Relaxed structures from a DFT study of these cases:
- (dimethylamino)trimethylsilane adsorbed on GaN(0001), with OH on three in four of the top Ga atoms and H2O on the rest
- the reaction SiMe3(NMe2) → SiC5H15N(H)* (in which the surface's O-H bond parts, with what it took from the surface in brackets; SiMe3(NMe2) = (dimethylamino)trimethylsilane) on GaN(0001), with OH on three in four of the top Ga atoms and H2O on the rest
- the reaction O-H* + SiMe3(NMe2) → O-SiMe3* + HNMe2 (SiMe3(NMe2) = (dimethylamino)trimethylsilane) on GaN(0001), with OH on three in four of the top Ga atoms and H2O on the rest

They can include metastable forms and reference structures, such as a clean host or a free molecule. Learned potentials proposed many of the starting structures, and made any amorphous part.

A slab (Ga48H24N48O12), relaxed in r2SCAN+rVV10 with the first 57 atoms held:
132
Lattice="11.0056 0 0 -5.5028 9.5311 0 0 0 32.5" pbc="T T F"
H 1.828 0.011 6
H -0.904 1.588 6.001
H 1.827 3.166 6.001
H 7.331 3.188 6
H 4.599 4.765 6.001
H 7.33 6.343 6
H 1.828 6.365 6.001
H -0.904 7.942 6.001
H 1.828 9.52 6.001
N 7.339 0.003 7.021
N 4.586 1.588 6.954
N 10.085 1.588 7.021
N 1.836 3.18 7.021
N 7.339 3.174 7.02
N -0.917 4.766 6.954
N 4.582 4.765 7.021
N -3.667 6.357 7.02
N 1.836 6.351 7.021
N -0.921 7.942 7.021
N 4.586 7.943 6.954
N -3.667 9.528 7.02
Ga 3.708 0.068 7.604
Ga 0.917 1.588 7.64
Ga 6.341 1.589 7.604
Ga 3.708 3.109 7.604
Ga -1.795 3.245 7.604
Ga 0.839 4.766 7.604
Ga 6.42 4.765 7.64
Ga -1.795 6.286 7.604
Ga 3.708 6.422 7.604
Ga 0.917 7.943 7.641
Ga 6.342 7.943 7.604
Ga 3.708 9.463 7.604
N 3.668 0 9.56
N 9.171 0 9.56
N 0.917 1.589 9.56
N 6.42 1.589 9.56
N -1.834 3.177 9.56
N 3.668 3.177 9.56
N 0.917 4.766 9.56
N 6.42 4.766 9.56
N -1.834 6.354 9.56
N 3.668 6.354 9.56
N -4.586 7.943 9.56
N 0.917 7.943 9.56
Ga 1.834 0 10.198
Ga 7.337 0 10.198
Ga -0.917 1.589 10.198
Ga 4.586 1.589 10.198
Ga 1.834 3.177 10.198
Ga 7.337 3.177 10.198
Ga -0.917 4.766 10.198
Ga 4.586 4.766 10.198
Ga -3.669 6.354 10.198
Ga 1.834 6.354 10.198
Ga -0.917 7.943 10.198
Ga 4.586 7.943 10.198
N -0.912 1.599 12.13
N 1.838 3.176 12.148
N 7.332 3.16 12.139
N -0.912 4.771 12.14
N 4.585 4.774 12.141
N 7.339 6.342 12.136
N 1.827 6.353 12.148
N -0.911 7.948 12.138
N 4.582 7.948 12.141
N -3.671 9.526 12.133
N 1.829 9.525 12.146
N 4.588 1.595 12.151
Ga 3.667 0.003 12.785
Ga 9.17 0.019 12.775
Ga 0.917 1.581 12.78
Ga 6.418 1.575 12.82
Ga -1.837 3.186 12.782
Ga 3.677 3.186 12.796
Ga 6.421 4.747 12.779
Ga 0.914 4.763 12.801
Ga -1.827 6.36 12.777
Ga 3.662 6.362 12.789
Ga 0.915 7.941 12.815
Ga 6.421 7.934 12.764
N 3.655 0.008 14.716
N 9.187 0.038 14.707
N 0.927 1.571 14.715
N -1.839 3.196 14.708
N 6.427 4.735 14.709
N -1.832 6.367 14.719
N 3.662 6.382 14.739
N 6.423 7.915 14.712
N 6.414 1.555 14.787
N 3.683 3.209 14.757
N 0.912 4.747 14.764
N 0.908 7.931 14.76
Ga 1.84 3.157 15.308
Ga 7.344 6.327 15.276
Ga 4.589 7.972 15.288
Ga -0.906 1.628 15.363
Ga 4.568 1.586 15.385
Ga 7.351 3.152 15.396
Ga -0.939 4.772 15.384
Ga 4.607 4.803 15.374
Ga 1.831 6.345 15.412
Ga -0.935 7.962 15.384
Ga -3.668 9.516 15.367
Ga 1.863 9.5 15.415
O 4.25 1.668 17.207
O -0.678 1.885 17.168
O 1.954 2.853 17.229
O 7.582 3.134 17.21
O 4.922 5.045 17.179
O -1.064 5.077 17.201
O 7.233 6.124 17.211
O 2 6.288 17.232
O -1.156 8.176 17.194
O 4.707 8.262 17.197
O 2.266 9.279 17.204
O -3.93 9.4 17.193
H 2.822 2.321 17.39
H 6.322 5.66 17.374
H 3.87 8.777 17.423
H 5.56 8.777 17.391
H 1.175 2.317 17.504
H -3.044 5.524 17.486
H 4.325 0.781 17.592
H 9.461 2.055 17.571
H 4.163 5.459 17.617
H 1.27 5.793 17.625
H 1.784 8.524 17.571
H -3.213 8.862 17.565
H 6.796 2.82 17.673
H -1.013 4.238 17.676
H -0.995 7.347 17.664

A slab (C3Ga48H32N48O12Si), relaxed in r2SCAN+rVV10 with the first 57 atoms held:
144
Lattice="11.0056 0 0 -5.5028 9.5311 0 0 0 32.5" pbc="T T F"
H 1.828 0.011 6
H -0.904 1.588 6.001
H 1.827 3.166 6.001
H 7.331 3.188 6
H 4.599 4.765 6.001
H 7.33 6.343 6
H 1.828 6.365 6.001
H -0.904 7.942 6.001
H 1.828 9.52 6.001
N 7.339 0.003 7.021
N 4.586 1.588 6.954
N 10.085 1.588 7.021
N 1.836 3.18 7.021
N 7.339 3.174 7.02
N -0.917 4.766 6.954
N 4.582 4.765 7.021
N -3.667 6.357 7.02
N 1.836 6.351 7.021
N -0.921 7.942 7.021
N 4.586 7.943 6.954
N -3.667 9.528 7.02
Ga 3.708 0.068 7.604
Ga 0.917 1.588 7.64
Ga 6.341 1.589 7.604
Ga 3.708 3.109 7.604
Ga -1.795 3.245 7.604
Ga 0.839 4.766 7.604
Ga 6.42 4.765 7.64
Ga -1.795 6.286 7.604
Ga 3.708 6.422 7.604
Ga 0.917 7.943 7.641
Ga 6.342 7.943 7.604
Ga 3.708 9.463 7.604
N 3.668 0 9.56
N 9.171 0 9.56
N 0.917 1.589 9.56
N 6.42 1.589 9.56
N -1.834 3.177 9.56
N 3.668 3.177 9.56
N 0.917 4.766 9.56
N 6.42 4.766 9.56
N -1.834 6.354 9.56
N 3.668 6.354 9.56
N -4.586 7.943 9.56
N 0.917 7.943 9.56
Ga 1.834 0 10.198
Ga 7.337 0 10.198
Ga -0.917 1.589 10.198
Ga 4.586 1.589 10.198
Ga 1.834 3.177 10.198
Ga 7.337 3.177 10.198
Ga -0.917 4.766 10.198
Ga 4.586 4.766 10.198
Ga -3.669 6.354 10.198
Ga 1.834 6.354 10.198
Ga -0.917 7.943 10.198
Ga 4.586 7.943 10.198
N -0.915 1.605 12.135
N 1.838 3.175 12.141
N 7.333 3.163 12.146
N -0.919 4.769 12.144
N 4.592 4.769 12.144
N 7.34 6.338 12.136
N 1.828 6.354 12.141
N -0.91 7.94 12.141
N 4.581 7.955 12.132
N -3.667 9.527 12.125
N 7.325 0 12.151
N 4.59 1.59 12.156
Ga 9.167 0.022 12.768
Ga 0.921 1.578 12.772
Ga 6.418 1.586 12.837
Ga -1.842 3.19 12.804
Ga 3.673 3.18 12.785
Ga 6.431 4.748 12.796
Ga 0.912 4.763 12.788
Ga -1.833 6.357 12.799
Ga 3.665 6.365 12.762
Ga -4.581 7.934 12.756
Ga 0.917 7.938 12.813
Ga -1.837 9.524 12.784
N 9.177 0.041 14.704
N 0.935 1.571 14.701
N 9.155 3.201 14.744
N 6.429 4.731 14.739
N 0.917 4.753 14.736
N -1.842 6.36 14.744
N 3.676 6.383 14.706
N 6.419 7.925 14.68
N -1.85 9.518 14.713
N 6.41 1.575 14.816
N 3.674 3.203 14.751
N 0.922 7.923 14.762
Ga -0.899 1.625 15.34
Ga 1.828 3.165 15.306
Ga 4.602 4.793 15.289
Ga 4.598 7.978 15.256
Ga 4.551 1.572 15.38
Ga -0.926 4.778 15.405
Ga 1.848 6.335 15.386
Ga 7.327 6.349 15.353
Ga -0.928 7.948 15.393
Ga -3.676 9.509 15.369
Ga 1.855 9.507 15.402
Ga 7.345 3.165 15.477
O -0.572 1.858 17.13
O 4.08 1.598 17.161
O 1.896 2.867 17.218
O -0.782 5.099 17.21
O 4.629 5.097 17.207
O 2.21 6.115 17.182
O 6.985 6.381 17.166
O -0.96 8.173 17.213
O 4.649 8.222 17.176
O -4.001 9.361 17.187
O 2.258 9.352 17.197
O 7.482 3.242 17.285
H 2.741 2.277 17.359
H 3.759 5.563 17.425
H 5.438 5.668 17.393
H 3.802 8.715 17.404
H 5.5 8.76 17.362
H 4.131 0.708 17.544
H 1.076 2.355 17.451
H -3.466 8.631 17.535
H 1.466 5.679 17.621
H 7.589 5.784 17.625
H 9.637 1.881 17.672
H -0.835 4.268 17.697
H -0.916 7.312 17.652
H 1.558 8.899 17.683
Si 7.367 3.128 18.914
H 4.889 2.97 19.161
H 8.721 1.032 19.259
H 5.642 1.383 19.277
H -2.48 5.309 19.402
C 5.759 2.436 19.543
H -1.285 2.46 19.614
H 6.772 5.49 19.595
C 8.71 2.046 19.666
C 7.612 4.804 19.729
H 5.762 2.507 20.635
H 8.472 1.954 20.731
H 7.716 4.636 20.805

A slab (C3Ga48H32N48O12Si), relaxed in r2SCAN+rVV10 with the first 57 atoms held:
144
Lattice="11.0056 0 0 -5.5028 9.5311 0 0 0 32.5" pbc="T T F"
H 1.828 0.011 6
H -0.904 1.588 6.001
H 1.827 3.166 6.001
H 7.331 3.188 6
H 4.599 4.765 6.001
H 7.33 6.343 6
H 1.828 6.365 6.001
H -0.904 7.942 6.001
H 1.828 9.52 6.001
N 7.339 0.003 7.021
N 4.586 1.588 6.954
N 10.085 1.588 7.021
N 1.836 3.18 7.021
N 7.339 3.174 7.02
N -0.917 4.766 6.954
N 4.582 4.765 7.021
N -3.667 6.357 7.02
N 1.836 6.351 7.021
N -0.921 7.942 7.021
N 4.586 7.942 6.954
N -3.667 9.528 7.02
Ga 3.708 0.068 7.604
Ga 0.917 1.588 7.64
Ga 6.341 1.589 7.604
Ga 3.708 3.109 7.604
Ga -1.795 3.245 7.604
Ga 0.839 4.766 7.604
Ga 6.42 4.765 7.64
Ga -1.795 6.286 7.604
Ga 3.708 6.422 7.604
Ga 0.917 7.942 7.641
Ga 6.342 7.943 7.604
Ga 3.708 9.463 7.604
N 3.668 0 9.56
N 9.171 0 9.56
N 0.917 1.588 9.56
N 6.42 1.588 9.56
N -1.834 3.177 9.56
N 3.668 3.177 9.56
N 0.917 4.766 9.56
N 6.42 4.766 9.56
N -1.834 6.354 9.56
N 3.668 6.354 9.56
N -4.586 7.943 9.56
N 0.917 7.943 9.56
Ga 1.834 0 10.198
Ga 7.337 0 10.198
Ga -0.917 1.588 10.198
Ga 4.586 1.588 10.198
Ga 1.834 3.177 10.198
Ga 7.337 3.177 10.198
Ga -0.917 4.766 10.198
Ga 4.586 4.766 10.198
Ga -3.668 6.354 10.198
Ga 1.834 6.354 10.198
Ga -0.917 7.943 10.198
Ga 4.586 7.943 10.198
N -0.915 1.605 12.135
N 1.838 3.175 12.141
N 7.333 3.163 12.146
N -0.919 4.769 12.144
N 4.592 4.77 12.144
N 7.34 6.338 12.136
N 1.828 6.354 12.141
N -0.91 7.94 12.141
N 4.581 7.955 12.132
N -3.667 9.527 12.124
N 7.325 0 12.151
N 4.59 1.59 12.156
Ga 9.166 0.022 12.768
Ga 0.921 1.578 12.772
Ga 6.418 1.586 12.837
Ga -1.842 3.19 12.804
Ga 3.673 3.18 12.784
Ga 6.431 4.748 12.796
Ga 0.912 4.763 12.789
Ga -1.832 6.357 12.799
Ga 3.665 6.365 12.762
Ga -4.581 7.934 12.756
Ga 0.917 7.939 12.813
Ga -1.837 9.524 12.784
N 9.177 0.041 14.703
N 0.936 1.571 14.7
N 9.155 3.201 14.744
N 6.429 4.731 14.738
N 0.917 4.753 14.737
N -1.842 6.36 14.744
N 3.676 6.383 14.706
N 6.419 7.925 14.68
N -1.85 9.518 14.712
N 6.41 1.575 14.817
N 3.674 3.203 14.75
N 0.922 7.923 14.763
Ga -0.899 1.624 15.339
Ga 1.827 3.165 15.305
Ga 4.602 4.793 15.289
Ga 4.598 7.978 15.255
Ga 4.551 1.572 15.38
Ga -0.927 4.779 15.406
Ga 1.848 6.335 15.386
Ga 7.327 6.35 15.353
Ga -0.928 7.948 15.393
Ga -3.676 9.509 15.369
Ga 1.855 9.508 15.403
Ga 7.345 3.166 15.478
O -0.571 1.854 17.129
O 4.077 1.598 17.16
O 1.894 2.868 17.217
O -0.788 5.103 17.211
O 4.63 5.097 17.207
O 2.212 6.117 17.183
O 6.987 6.38 17.166
O -0.962 8.176 17.212
O 4.652 8.224 17.175
O -3.999 9.359 17.187
O 2.26 9.357 17.198
O 7.479 3.248 17.286
H 2.739 2.277 17.36
H 1.073 2.356 17.45
H 3.761 5.564 17.426
H 5.441 5.667 17.393
H 3.806 8.717 17.405
H 5.504 8.76 17.359
H 4.129 0.708 17.543
H -3.462 8.632 17.535
H 1.469 5.683 17.624
H 7.585 5.773 17.62
H 9.64 1.883 17.672
H -0.846 4.275 17.702
H -0.922 7.316 17.654
H 1.563 8.9 17.686
Si 7.365 3.124 18.914
H 4.893 2.924 19.159
H 8.751 1.049 19.27
H 5.668 1.348 19.273
H -2.517 5.32 19.423
C 5.769 2.401 19.54
H -1.272 2.495 19.6
H 6.732 5.476 19.594
C 8.729 2.068 19.665
C 7.578 4.801 19.737
H 5.769 2.471 20.632
H 8.502 1.984 20.733
H 7.67 4.63 20.813

A slab (C5Ga48H39N49O12Si), relaxed in r2SCAN+rVV10 with the first 57 atoms held:
154
Lattice="11.0056 0 0 -5.5028 9.5311 0 0 0 32.5" pbc="T T F"
H 1.828 0.011 6
H -0.904 1.588 6.001
H 1.827 3.166 6.001
H 7.331 3.188 6
H 4.599 4.765 6.001
H 7.33 6.343 6
H 1.828 6.365 6.001
H -0.904 7.942 6.001
H 1.828 9.52 6.001
N 7.339 0.003 7.021
N 4.586 1.588 6.954
N 10.085 1.588 7.021
N 1.836 3.18 7.021
N 7.339 3.174 7.02
N -0.917 4.766 6.954
N 4.582 4.765 7.021
N -3.667 6.357 7.02
N 1.836 6.351 7.021
N -0.921 7.942 7.021
N 4.586 7.943 6.954
N -3.667 9.528 7.02
Ga 3.708 0.068 7.604
Ga 0.917 1.588 7.64
Ga 6.341 1.589 7.604
Ga 3.708 3.109 7.604
Ga -1.795 3.245 7.604
Ga 0.839 4.766 7.604
Ga 6.42 4.765 7.64
Ga -1.795 6.286 7.604
Ga 3.708 6.422 7.604
Ga 0.917 7.943 7.641
Ga 6.342 7.943 7.604
Ga 3.708 9.463 7.604
N 3.668 0 9.56
N 9.171 0 9.56
N 0.917 1.589 9.56
N 6.42 1.589 9.56
N -1.834 3.177 9.56
N 3.668 3.177 9.56
N 0.917 4.766 9.56
N 6.42 4.766 9.56
N -1.834 6.354 9.56
N 3.668 6.354 9.56
N -4.586 7.943 9.56
N 0.917 7.943 9.56
Ga 1.834 0 10.198
Ga 7.337 0 10.198
Ga -0.917 1.589 10.198
Ga 4.586 1.589 10.198
Ga 1.834 3.177 10.198
Ga 7.337 3.177 10.198
Ga -0.917 4.766 10.198
Ga 4.586 4.766 10.198
Ga -3.669 6.354 10.198
Ga 1.834 6.354 10.198
Ga -0.917 7.943 10.198
Ga 4.586 7.943 10.198
N -0.914 1.604 12.134
N 1.836 3.174 12.145
N 7.336 3.163 12.144
N -0.918 4.772 12.144
N 4.585 4.771 12.139
N 7.341 6.343 12.132
N 1.826 6.354 12.143
N -0.913 7.941 12.145
N 4.584 7.956 12.137
N -3.667 9.525 12.13
N 1.827 9.525 12.148
N 4.587 1.589 12.15
Ga 9.169 0.024 12.776
Ga 0.918 1.575 12.777
Ga 6.417 1.578 12.816
Ga -1.834 3.19 12.802
Ga 3.673 3.178 12.781
Ga 0.91 4.764 12.794
Ga 6.427 4.756 12.776
Ga -1.835 6.356 12.806
Ga 3.663 6.368 12.763
Ga -4.579 7.932 12.767
Ga 0.914 7.939 12.815
Ga -1.836 9.527 12.791
N 9.183 0.046 14.714
N 0.93 1.567 14.706
N -1.839 3.202 14.745
N 3.679 3.197 14.748
N 6.419 4.744 14.703
N 0.916 4.752 14.746
N -1.848 6.357 14.75
N 3.673 6.387 14.708
N 6.423 7.919 14.7
N -1.846 9.528 14.726
N 6.41 1.56 14.78
N 0.917 7.924 14.765
Ga 1.833 3.16 15.293
Ga 4.601 4.795 15.281
Ga 4.597 7.98 15.265
Ga -0.9 1.63 15.376
Ga 4.566 1.575 15.388
Ga 7.335 3.163 15.389
Ga -0.926 4.779 15.427
Ga 1.845 6.339 15.387
Ga 7.323 6.337 15.378
Ga -0.934 7.946 15.399
Ga -3.673 9.508 15.37
Ga 1.857 9.507 15.403
O 4.264 1.652 17.213
O -0.518 1.836 17.165
O 1.912 2.846 17.204
O 7.428 3.259 17.209
O -0.804 5.119 17.225
O 4.622 5.081 17.197
O 2.208 6.158 17.185
O 6.979 6.249 17.199
O -1.005 8.14 17.221
O 4.661 8.236 17.189
O -3.949 9.363 17.195
O 2.244 9.355 17.202
H 1.063 2.342 17.412
H 2.741 2.293 17.393
H 3.768 5.562 17.425
H 5.456 5.632 17.384
H 3.826 8.749 17.416
H 5.516 8.748 17.387
H 7.471 5.489 17.549
H 4.313 0.756 17.583
H 6.676 2.815 17.618
H -0.993 7.259 17.626
H -3.322 8.718 17.557
H -1.214 2.209 17.727
H 1.454 5.774 17.652
H 1.584 8.821 17.661
H -0.968 4.364 17.808
H 1.522 4.33 19.107
H 7.973 1.822 19.261
H 0.922 1.203 19.373
H 7.834 4.221 19.393
H 9.442 0.99 19.761
N -1.46 3.095 19.848
C 8.798 1.842 19.979
H -1.81 5.173 19.998
H 0.503 5.497 19.97
C -2.347 4.229 20.11
C 1.085 4.578 20.075
C 0.975 1.534 20.413
H 2.032 1.655 20.668
Si 0.075 3.142 20.709
H 1.908 4.788 20.764
H 0.582 0.728 21.037
H 8.374 1.709 20.987
H 8.226 4.197 21.122
C -0.215 3.363 22.548
H -0.653 4.338 22.775
H -0.882 2.596 22.949
H 0.729 3.294 23.095

A slab (C5Ga48H39N49O12Si), relaxed in r2SCAN+rVV10 with the first 57 atoms held:
154
Lattice="11.0056 0 0 -5.5028 9.5311 0 0 0 32.5" pbc="T T F"
H 1.828 0.011 6
H -0.904 1.588 6.001
H 1.827 3.166 6.001
H 7.331 3.188 6
H 4.599 4.765 6.001
H 7.33 6.343 6
H 1.828 6.365 6.001
H -0.904 7.942 6.001
H 1.828 9.52 6.001
N 7.339 0.003 7.021
N 4.586 1.588 6.954
N 10.085 1.588 7.021
N 1.836 3.18 7.021
N 7.339 3.174 7.02
N -0.917 4.766 6.954
N 4.582 4.765 7.021
N -3.667 6.357 7.02
N 1.836 6.351 7.021
N -0.921 7.942 7.021
N 4.586 7.942 6.954
N -3.667 9.528 7.02
Ga 3.708 0.068 7.604
Ga 0.917 1.588 7.64
Ga 6.341 1.589 7.604
Ga 3.708 3.109 7.604
Ga -1.795 3.245 7.604
Ga 0.839 4.766 7.604
Ga 6.42 4.765 7.64
Ga -1.795 6.286 7.604
Ga 3.708 6.422 7.604
Ga 0.917 7.942 7.641
Ga 6.342 7.943 7.604
Ga 3.708 9.463 7.604
N 3.668 0 9.56
N 9.171 0 9.56
N 0.917 1.588 9.56
N 6.42 1.588 9.56
N -1.834 3.177 9.56
N 3.668 3.177 9.56
N 0.917 4.766 9.56
N 6.42 4.766 9.56
N -1.834 6.354 9.56
N 3.668 6.354 9.56
N -4.586 7.943 9.56
N 0.917 7.943 9.56
Ga 1.834 0 10.198
Ga 7.337 0 10.198
Ga -0.917 1.588 10.198
Ga 4.586 1.588 10.198
Ga 1.834 3.177 10.198
Ga 7.337 3.177 10.198
Ga -0.917 4.766 10.198
Ga 4.586 4.766 10.198
Ga -3.668 6.354 10.198
Ga 1.834 6.354 10.198
Ga -0.917 7.943 10.198
Ga 4.586 7.943 10.198
N 7.331 0 12.143
N -0.914 1.599 12.13
N 1.839 3.175 12.147
N 7.332 3.164 12.141
N -0.912 4.772 12.138
N 4.59 4.775 12.149
N 7.341 6.341 12.133
N 1.833 6.354 12.149
N -0.912 7.948 12.134
N 4.577 7.943 12.146
N -3.673 9.524 12.129
N 4.587 1.594 12.15
Ga 3.663 0.001 12.779
Ga 9.169 0.017 12.773
Ga 0.917 1.578 12.773
Ga 6.416 1.58 12.818
Ga -1.837 3.189 12.781
Ga 3.679 3.186 12.793
Ga 0.915 4.765 12.793
Ga 6.43 4.753 12.796
Ga -1.829 6.361 12.783
Ga 3.661 6.356 12.807
Ga 0.916 7.944 12.803
Ga 6.42 7.928 12.766
N 3.645 0.003 14.709
N 9.181 0.038 14.709
N 0.925 1.568 14.707
N -1.835 3.201 14.71
N 6.442 4.74 14.727
N -1.824 6.37 14.718
N 0.914 7.94 14.739
N 6.416 7.913 14.7
N 6.405 1.564 14.787
N 3.679 3.202 14.754
N 0.919 4.75 14.752
N 3.66 6.366 14.781
Ga 1.835 3.158 15.285
Ga 4.592 7.97 15.284
Ga -0.905 1.629 15.353
Ga 4.557 1.58 15.377
Ga 7.353 3.157 15.406
Ga -0.932 4.781 15.37
Ga 4.619 4.777 15.39
Ga -3.654 6.343 15.357
Ga 1.819 6.353 15.42
Ga -0.928 7.962 15.369
Ga -3.681 9.505 15.354
Ga 1.854 9.507 15.399
O 4.184 1.569 17.204
O -0.685 1.873 17.171
O 1.926 2.801 17.207
O 7.628 2.946 17.219
O 4.884 4.805 17.215
O -0.944 5.045 17.208
O 7.26 6.317 17.197
O -1.089 8.24 17.181
O 4.674 8.306 17.192
O 2.191 9.295 17.213
O -3.979 9.388 17.189
H 2.769 2.214 17.34
O 1.68 6.349 17.253
H 5.541 8.835 17.348
H 1.11 2.296 17.447
H 5.749 5.256 17.351
H 0.85 5.876 17.448
H 3.843 8.834 17.392
H 4.199 0.635 17.488
H 9.441 2.116 17.512
H -2.946 5.865 17.51
H 1.702 8.513 17.517
H -3.425 8.658 17.511
H 7.011 2.292 17.569
H -0.967 4.184 17.645
H -0.898 7.439 17.682
H 4.255 4.808 18.571
H 7.194 4.345 19.056
H 1.952 4.846 19.139
H 3.197 6.828 19.062
H 4.983 2.143 19.244
H 4.919 6.86 19.47
N 3.989 4.969 19.621
H 2.66 3.327 19.715
C 3.952 6.45 19.752
C 2.638 4.404 19.86
C 6.948 4.775 20.031
H 7.013 5.861 19.954
C 5.13 2.335 20.313
H 6.048 1.824 20.614
Si 5.308 4.153 20.618
H 7.712 4.444 20.742
H 3.703 6.725 20.778
H 4.301 1.882 20.859
H 2.318 4.638 20.876
C 4.974 4.625 22.392
H 5.131 5.69 22.574
H 3.963 4.367 22.713
H 5.667 4.08 23.038
